Relaxed structures: I41/amd Sn(100) on Pm-3n V3Si(111)

2 cells of Sn(100) on 1 of V3Si(111), with [01-1] along [10-1]; the film is strained by +3.8% and −1.9% in the plane and −0.4% along its normal. The learned potential PET-MAD placed the film on the substrate, for up to three pairs of terminations. DFT then relaxed up to 6 Å on each side of the interface, with the rest of the substrate held and the rest of the film rigid, and the same atoms of each slab alone.

The interface (9 Si, 16 Sn and 27 V atoms), relaxed in r2SCAN+rVV10:
52
Lattice="6.6093 0 0 -3.3046 5.7238 0 0 0 35.84" pbc="T T F"
Si 3.299 5.721 7.053
V 4.011 0.425 7.627
V 1.659 2.029 7.625
V 4.231 3.269 7.624
Si -0.003 3.816 8.378
V 1.681 0.085 8.862
V 5.691 1.418 8.862
V 2.534 4.222 8.864
Si 3.301 1.909 9.59
V 0.835 2.348 10.243
V -1.693 3.824 10.246
V 0.85 5.278 10.244
Si 6.607 0 10.887
V 2.471 0.471 11.58
V 4.965 1.905 11.579
V 2.477 3.35 11.58
Si 0 3.816 12.233
V 4.957 0 12.907
V 0.826 1.431 12.907
V -2.478 4.293 12.907
Si 3.306 1.906 13.605
V -0.824 2.349 14.275
V 1.679 3.826 14.271
V -0.852 5.256 14.275
Si 3.306 5.718 14.928
V 4.169 0.429 15.587
V 1.605 1.884 15.592
V 4.15 3.383 15.59
Si 0.005 3.808 16.224
V -0.783 1.457 16.989
V 2.433 4.304 16.997
V -1.638 5.662 16.99
Si 3.314 1.898 17.379
V 0.962 2.517 18.214
V -1.572 3.613 18.221
V 0.639 5.261 18.222
Sn 1.74 0.477 19.868
Sn 5.316 1.236 19.872
Sn 2.869 3.91 19.867
Sn -0.004 3.813 20.566
Sn 1.929 0.45 22.905
Sn 4.849 1.112 22.907
Sn 3.347 3.847 22.911
Sn 0.496 3.064 23.249
Sn 5.163 0.616 25.948
Sn 1.573 1.104 25.945
Sn 3.51 3.478 25.948
Sn -0.079 3.966 25.945
Sn 1.815 0.704 28.881
Sn 4.941 1.011 28.887
Sn 0.162 3.565 28.881
Sn 3.288 3.873 28.887

The slab of Pm-3n V3Si(111) alone (9 Si and 27 V atoms), relaxed in r2SCAN+rVV10:
36
Lattice="6.6093 0 0 -3.3046 5.7238 0 0 0 25.6" pbc="T T F"
Si 3.299 5.721 7.259
V 4.011 0.425 7.833
V 1.659 2.029 7.832
V 4.231 3.269 7.831
Si -0.003 3.816 8.585
V 1.681 0.085 9.069
V 5.691 1.418 9.068
V 2.534 4.222 9.07
Si 3.301 1.909 9.796
V 0.835 2.348 10.45
V -1.693 3.824 10.453
V 0.85 5.278 10.451
Si 6.607 0 11.094
V 2.471 0.471 11.787
V 4.965 1.905 11.785
V 2.477 3.35 11.787
Si 0 3.816 12.439
V 4.957 0 13.114
V 0.826 1.431 13.114
V -2.478 4.293 13.114
Si 3.306 1.908 13.809
V -0.838 2.351 14.453
V 1.687 3.821 14.455
V -0.851 5.273 14.454
Si 3.303 5.723 15.119
V 4.161 0.449 15.834
V 1.61 1.894 15.832
V 4.137 3.38 15.837
Si -0.002 3.815 16.349
V -0.737 1.501 17.162
V 2.367 4.334 17.16
V -1.636 5.608 17.162
Si 3.301 1.907 17.726
V 0.908 2.608 18.36
V -1.502 3.624 18.359
V 0.581 5.209 18.36

The strained slab of I41/amd Sn(100) alone (16 Sn atoms), relaxed in r2SCAN+rVV10:
16
Lattice="6.6093 0 0 -3.3046 5.7238 0 0 0 22.4" pbc="T T F"
Sn 5.14 0.64 6.801
Sn 1.663 0.959 6.798
Sn 3.481 3.506 6.806
Sn 0.001 3.819 6.798
Sn 1.868 0.598 9.723
Sn 4.924 0.999 9.727
Sn 0.206 3.461 9.724
Sn 3.263 3.871 9.729
Sn 5.183 0.554 12.664
Sn 1.594 1.043 12.661
Sn 3.531 3.416 12.664
Sn -0.058 3.905 12.661
Sn 1.835 0.642 15.597
Sn 4.961 0.95 15.603
Sn 0.183 3.504 15.597
Sn 3.309 3.812 15.603

The interface (9 Si, 16 Sn and 27 V atoms), relaxed in r2SCAN+rVV10:
52
Lattice="6.6093 0 0 -3.3046 5.7238 0 0 0 34.56" pbc="T T F"
V 3.938 0.502 6.574
V 1.762 2.041 6.577
V 4.19 3.163 6.576
Si -0.005 3.814 7.18
V 1.673 0.099 7.739
V 5.681 1.404 7.74
V 2.55 4.22 7.738
Si 3.301 1.906 8.566
V 0.807 2.342 9.094
V -1.685 3.852 9.094
V 0.87 5.253 9.092
Si 6.606 0 9.779
V 2.467 0.461 10.479
V 4.975 1.906 10.477
V 2.47 3.357 10.477
Si -0.002 3.815 11.105
V 4.957 0 11.784
V 0.826 1.431 11.784
V -2.478 4.293 11.784
Si 3.306 1.907 12.481
V -0.827 2.359 13.162
V 1.673 3.824 13.157
V -0.846 5.26 13.158
Si 6.608 0 13.815
V 4.155 0.428 14.466
V 1.596 1.912 14.465
V 4.158 3.386 14.465
Si -0.001 3.816 15.142
V -0.822 1.513 15.845
V 2.409 4.253 15.844
V -1.583 5.681 15.846
Si 3.305 1.907 16.281
V 0.938 2.458 17.159
V -1.655 3.686 17.151
V 0.717 5.302 17.159
Si 3.303 5.72 17.521
Sn 2.049 0.65 19.029
Sn 5.032 1.447 19.033
Sn 2.855 3.654 19.082
Sn -0.009 3.82 19.456
Sn 1.88 0.696 22.032
Sn 4.845 1.014 22.047
Sn 3.162 4.175 22.055
Sn 0.241 3.227 22.239
Sn 5.088 0.713 25.058
Sn 1.499 1.201 25.055
Sn 3.436 3.575 25.058
Sn -0.153 4.063 25.055
Sn 1.74 0.801 27.991
Sn 4.866 1.108 27.996
Sn 0.088 3.663 27.991
Sn 3.214 3.97 27.996

The slab of Pm-3n V3Si(111) alone (9 Si and 27 V atoms), relaxed in r2SCAN+rVV10:
36
Lattice="6.6093 0 0 -3.3046 5.7238 0 0 0 25.6" pbc="T T F"
V 3.938 0.502 7.262
V 1.762 2.041 7.264
V 4.19 3.163 7.264
Si -0.005 3.814 7.868
V 1.673 0.099 8.426
V 5.681 1.404 8.428
V 2.55 4.22 8.426
Si 3.301 1.906 9.254
V 0.807 2.342 9.782
V -1.685 3.852 9.782
V 0.87 5.253 9.78
Si 6.606 0 10.466
V 2.467 0.461 11.167
V 4.975 1.906 11.165
V 2.47 3.357 11.165
Si -0.002 3.815 11.793
V 4.957 0 12.472
V 0.826 1.431 12.472
V -2.478 4.293 12.472
Si 3.304 1.907 13.163
V -0.836 2.361 13.84
V 1.677 3.819 13.841
V -0.844 5.265 13.842
Si 6.608 0 14.489
V 1.603 1.899 15.15
V 4.161 0.44 15.151
V 4.143 3.385 15.152
Si -0.002 3.815 15.809
V -0.792 1.499 16.554
V 2.397 4.292 16.554
V -1.616 5.655 16.555
Si 3.302 1.908 17.006
V 0.966 2.414 17.765
V -1.697 3.679 17.763
V 0.722 5.353 17.766
Si 6.606 0.003 18.365
